Relaxed structures: R-3m Ba2NF(0001) on Cmcm Ta3N5(001)

6 cells of Ba2NF(0001) on 4 of Ta3N5(001), with [11-20] along [100]; the film is strained by −0.9% and −2.6% in the plane and +1.5% along its normal. The learned potential PET-MAD placed the film on the substrate, for up to three pairs of terminations. DFT then relaxed up to 6 Å on each side of the interface, with the rest of the substrate held and the rest of the film rigid, and the same atoms of each slab alone.

The interface (48 Ba, 24 F, 124 N and 60 Ta atoms), relaxed in r2SCAN+rVV10:
256
Lattice="3.874 0 0 0 20.4808 0 0 0 67.2" pbc="T T F"
N 1.934 2.02 7.529
N 3.871 7.14 7.529
N 1.934 12.26 7.529
N 3.871 17.38 7.529
Ta 3.871 1.461 7.795
Ta 1.934 6.581 7.795
Ta 3.871 11.702 7.795
Ta 1.934 16.822 7.795
N 1.935 4.817 8.252
N 3.872 9.937 8.252
N 1.935 15.057 8.252
N 3.872 20.177 8.252
Ta 1.936 3.241 9.355
Ta 3.873 8.361 9.355
Ta 1.936 13.481 9.355
Ta 3.873 18.601 9.355
N 3.873 2.507 9.464
N 1.936 7.627 9.464
N 3.873 12.748 9.464
N 1.936 17.868 9.464
N 1.939 4.658 10.863
N 0.002 9.778 10.863
N 1.939 14.898 10.863
N 0.002 20.018 10.863
N 1.937 1.987 11.266
N 3.873 7.107 11.266
N 1.937 12.227 11.266
N 3.873 17.347 11.266
Ta 0.002 1.381 11.464
Ta 1.94 6.501 11.464
Ta 0.002 11.621 11.464
Ta 1.94 16.741 11.464
Ta 1.937 3.752 12.676
Ta 0 8.872 12.676
Ta 1.937 13.992 12.676
Ta 0 19.112 12.676
N 0 3.158 12.816
N 1.937 8.278 12.816
N 0 13.398 12.816
N 1.937 18.518 12.816
N 0 0.482 13.284
N 1.937 5.602 13.284
N 0 10.722 13.284
N 1.937 15.842 13.284
Ta 0 2.016 14.628
N 1.937 2.694 14.628
Ta 1.937 7.136 14.628
N 0 7.814 14.628
Ta 0 12.257 14.628
N 1.937 12.934 14.628
Ta 1.937 17.377 14.628
N 0 18.054 14.628
N 0 0.482 15.972
N 1.937 5.602 15.972
N 0 10.722 15.972
N 1.937 15.842 15.972
N 0 3.158 16.439
N 1.937 8.278 16.439
N 0 13.398 16.439
N 1.937 18.518 16.439
Ta 1.937 3.752 16.579
Ta 0 8.872 16.579
Ta 1.937 13.992 16.579
Ta 0 19.112 16.579
Ta 0 1.369 17.812
Ta 1.937 6.489 17.812
Ta 0 11.609 17.812
Ta 1.937 16.729 17.812
N 1.937 1.963 17.953
N 0 7.083 17.953
N 1.937 12.203 17.953
N 0 17.323 17.953
N 1.937 4.639 18.42
N 0 9.759 18.42
N 1.937 14.879 18.42
N 0 19.999 18.42
N 0 2.426 19.764
Ta 1.937 3.104 19.764
N 1.937 7.547 19.764
Ta 0 8.224 19.764
N 0 12.667 19.764
Ta 1.937 13.344 19.764
N 1.937 17.787 19.764
Ta 0 18.464 19.764
N 1.937 4.639 21.108
N 0 9.759 21.108
N 1.937 14.879 21.108
N 0 19.999 21.108
N 1.937 1.963 21.575
N 0 7.083 21.575
N 1.937 12.203 21.575
N 0 17.323 21.575
Ta 0 1.369 21.715
Ta 1.937 6.489 21.715
Ta 0 11.609 21.715
Ta 1.937 16.729 21.715
Ta 1.937 3.752 22.948
Ta 0 8.872 22.948
Ta 1.937 13.992 22.948
Ta 0 19.112 22.948
N 0 3.158 23.088
N 1.937 8.278 23.088
N 0 13.398 23.088
N 1.937 18.518 23.088
N 0 0.482 23.556
N 1.937 5.602 23.556
N 0 10.722 23.556
N 1.937 15.842 23.556
Ta 0 2.016 24.9
N 1.937 2.694 24.9
Ta 1.937 7.136 24.9
N 0 7.814 24.9
Ta 0 12.257 24.9
N 1.937 12.934 24.9
Ta 1.937 17.377 24.9
N 0 18.054 24.9
N 0 0.482 26.244
N 1.937 5.602 26.244
N 0 10.722 26.244
N 1.937 15.842 26.244
N 0 3.158 26.711
N 1.937 8.278 26.711
N 0 13.398 26.711
N 1.937 18.518 26.711
Ta 1.937 3.752 26.851
Ta 0 8.872 26.851
Ta 1.937 13.992 26.851
Ta 0 19.112 26.851
Ta 0 11.676 28.035
Ta 0 1.381 28.069
Ta 1.937 6.488 28.068
Ta 1.936 16.757 28.061
N 1.937 1.984 28.235
N 1.937 12.195 28.207
N 3.873 17.325 28.236
N 0.001 7.109 28.287
N 1.936 4.665 28.677
N 0.001 9.79 28.706
N 1.936 14.883 28.656
N 3.873 20.004 28.673
N 0 2.472 30.014
N 0 12.709 29.983
N 1.935 17.816 30.034
Ta 1.937 3.186 30.142
Ta 0.003 8.469 30.115
Ta 1.937 13.442 30.104
Ta 3.872 18.545 30.138
N 1.94 7.636 30.209
N 1.944 4.707 31.39
N 1.936 14.884 31.382
N 0 20.027 31.397
N 0 9.736 31.555
Ta 0 1.347 31.713
Ta 0 11.613 31.677
N 1.937 12.108 31.741
Ta 1.935 16.687 31.728
N 1.936 1.936 31.822
Ta 1.944 6.482 31.849
N 3.871 17.269 31.875
N 0.006 6.779 32.451
F 3.871 12.37 33.589
F 3.868 1.472 33.756
F 1.929 16.434 33.769
Ba 3.84 3.986 34.605
Ba 1.927 13.988 34.679
Ba 3.865 17.561 35.09
Ba 1.926 0.341 35.229
Ba 1.889 7.287 35.218
Ba 3.842 10.374 35.223
N 1.905 4.922 36.177
N 3.862 15.011 36.39
N 1.91 11.424 36.603
N 1.923 18.494 36.689
N 3.85 1.354 36.795
N 3.851 8.084 36.815
Ba 3.856 12.88 37.931
Ba 1.908 2.646 37.958
Ba 3.828 5.848 38.037
Ba 1.924 16.182 37.963
Ba 1.909 9.379 38.303
Ba 3.857 19.625 38.261
F 1.915 0.222 39.916
F 3.852 3.636 39.916
F 1.915 7.049 39.916
F 3.852 10.463 39.916
F 1.915 13.876 39.916
F 3.852 17.29 39.916
Ba 3.852 1.361 41.729
Ba 1.915 4.774 41.729
Ba 3.852 8.188 41.729
Ba 1.915 11.601 41.729
Ba 3.852 15.014 41.729
Ba 1.915 18.428 41.729
N 1.916 2.497 43.252
N 3.853 5.911 43.252
N 1.916 9.324 43.252
N 3.853 12.738 43.252
N 1.916 16.151 43.252
N 3.853 19.565 43.252
Ba 1.915 0.222 44.776
Ba 3.852 3.635 44.776
Ba 1.915 7.048 44.776
Ba 3.852 10.462 44.776
Ba 1.915 13.875 44.776
Ba 3.852 17.289 44.776
F 3.852 1.36 46.587
F 1.915 4.774 46.587
F 3.852 8.187 46.587
F 1.915 11.6 46.587
F 3.852 15.014 46.587
F 1.915 18.427 46.587
Ba 1.915 2.498 48.4
Ba 3.852 5.912 48.4
Ba 1.915 9.325 48.4
Ba 3.852 12.739 48.4
Ba 1.915 16.152 48.4
Ba 3.852 19.566 48.4
N 1.916 0.222 49.922
N 3.853 3.635 49.922
N 1.916 7.049 49.922
N 3.853 10.462 49.922
N 1.916 13.876 49.922
N 3.853 17.289 49.922
Ba 3.852 1.359 51.446
Ba 1.915 4.773 51.446
Ba 3.852 8.186 51.446
Ba 1.915 11.6 51.446
Ba 3.852 15.013 51.446
Ba 1.915 18.427 51.446
F 1.915 2.498 53.258
F 3.852 5.911 53.258
F 1.915 9.325 53.258
F 3.852 12.738 53.258
F 1.915 16.152 53.258
F 3.852 19.565 53.258
Ba 1.918 0.252 55.136
Ba 1.918 7.079 55.136
Ba 1.918 13.905 55.136
Ba 3.857 3.616 55.189
Ba 3.857 10.443 55.189
Ba 3.857 17.27 55.189
N 3.851 1.375 56.544
N 3.851 8.202 56.544
N 3.851 15.029 56.544
N 1.92 4.789 56.78
N 1.92 11.616 56.78
N 1.92 18.443 56.78
Ba 3.859 5.893 58.188
Ba 3.859 12.72 58.188
Ba 3.859 19.547 58.188
Ba 1.923 2.561 58.273
Ba 1.923 9.388 58.273
Ba 1.923 16.215 58.273
F 3.861 3.693 59.578
F 3.861 10.52 59.578
F 3.861 17.346 59.578

The strained slab of R-3m Ba2NF(0001) alone (48 Ba, 24 F and 24 N atoms), relaxed in r2SCAN+rVV10:
96
Lattice="3.874 0 0 0 20.4808 0 0 0 40.32" pbc="T T F"
F 3.843 1.31 7.22
F 1.908 16.246 7.204
F 3.849 12.562 7.282
Ba 1.913 13.938 8.301
Ba 1.907 0.301 8.638
Ba 3.845 17.277 8.553
Ba 3.846 3.498 8.734
Ba 3.847 10.476 8.73
Ba 1.91 7.013 8.807
N 1.91 4.839 10.083
N 3.844 15.046 10.142
N 1.909 18.567 10.15
N 3.848 8.011 10.246
N 1.911 11.41 10.203
N 3.847 1.532 10.347
Ba 3.848 12.833 11.57
Ba 1.907 16.148 11.588
Ba 3.846 5.797 11.738
Ba 3.845 19.499 11.678
Ba 1.909 2.403 11.829
Ba 1.909 9.314 11.79
F 1.91 0.214 13.537
F 3.847 3.627 13.537
F 1.91 7.041 13.537
F 3.847 10.454 13.537
F 1.91 13.868 13.537
F 3.847 17.281 13.537
Ba 3.847 1.352 15.35
Ba 1.91 4.766 15.35
Ba 3.847 8.179 15.35
Ba 1.91 11.593 15.35
Ba 3.847 15.006 15.35
Ba 1.91 18.42 15.35
N 1.912 2.489 16.872
N 3.849 5.903 16.872
N 1.912 9.316 16.872
N 3.849 12.729 16.872
N 1.912 16.143 16.872
N 3.849 19.556 16.872
Ba 1.91 0.213 18.397
Ba 3.847 3.627 18.397
Ba 1.91 7.04 18.397
Ba 3.847 10.454 18.397
Ba 1.91 13.867 18.397
Ba 3.847 17.281 18.397
F 3.847 1.352 20.208
F 1.91 4.765 20.208
F 3.847 8.179 20.208
F 1.91 11.592 20.208
F 3.847 15.006 20.208
F 1.91 18.419 20.208
Ba 1.91 2.49 22.021
Ba 3.847 5.904 22.021
Ba 1.91 9.317 22.021
Ba 3.847 12.73 22.021
Ba 1.91 16.144 22.021
Ba 3.847 19.558 22.021
N 1.912 0.213 23.543
N 3.849 3.627 23.543
N 1.912 7.04 23.543
N 3.849 10.454 23.543
N 1.912 13.867 23.543
N 3.849 17.281 23.543
Ba 3.847 1.351 25.067
Ba 1.91 4.765 25.067
Ba 3.847 8.178 25.067
Ba 1.91 11.592 25.067
Ba 3.847 15.005 25.067
Ba 1.91 18.419 25.067
F 1.91 2.49 26.879
F 3.847 5.903 26.879
F 1.91 9.317 26.879
F 3.847 12.73 26.879
F 1.91 16.143 26.879
F 3.847 19.557 26.879
Ba 1.913 0.243 28.757
Ba 3.853 3.608 28.81
Ba 1.913 7.07 28.757
Ba 3.853 10.435 28.81
Ba 1.913 13.897 28.757
Ba 3.853 17.262 28.81
N 3.846 1.367 30.165
N 3.846 8.194 30.165
N 3.846 15.021 30.165
N 1.915 4.781 30.401
N 1.915 11.608 30.401
N 1.915 18.435 30.401
Ba 3.854 5.885 31.809
Ba 3.854 12.712 31.809
Ba 3.854 19.539 31.809
Ba 1.918 2.553 31.894
Ba 1.918 9.379 31.894
Ba 1.918 16.206 31.894
F 3.856 3.684 33.199
F 3.856 10.511 33.199
F 3.856 17.338 33.199
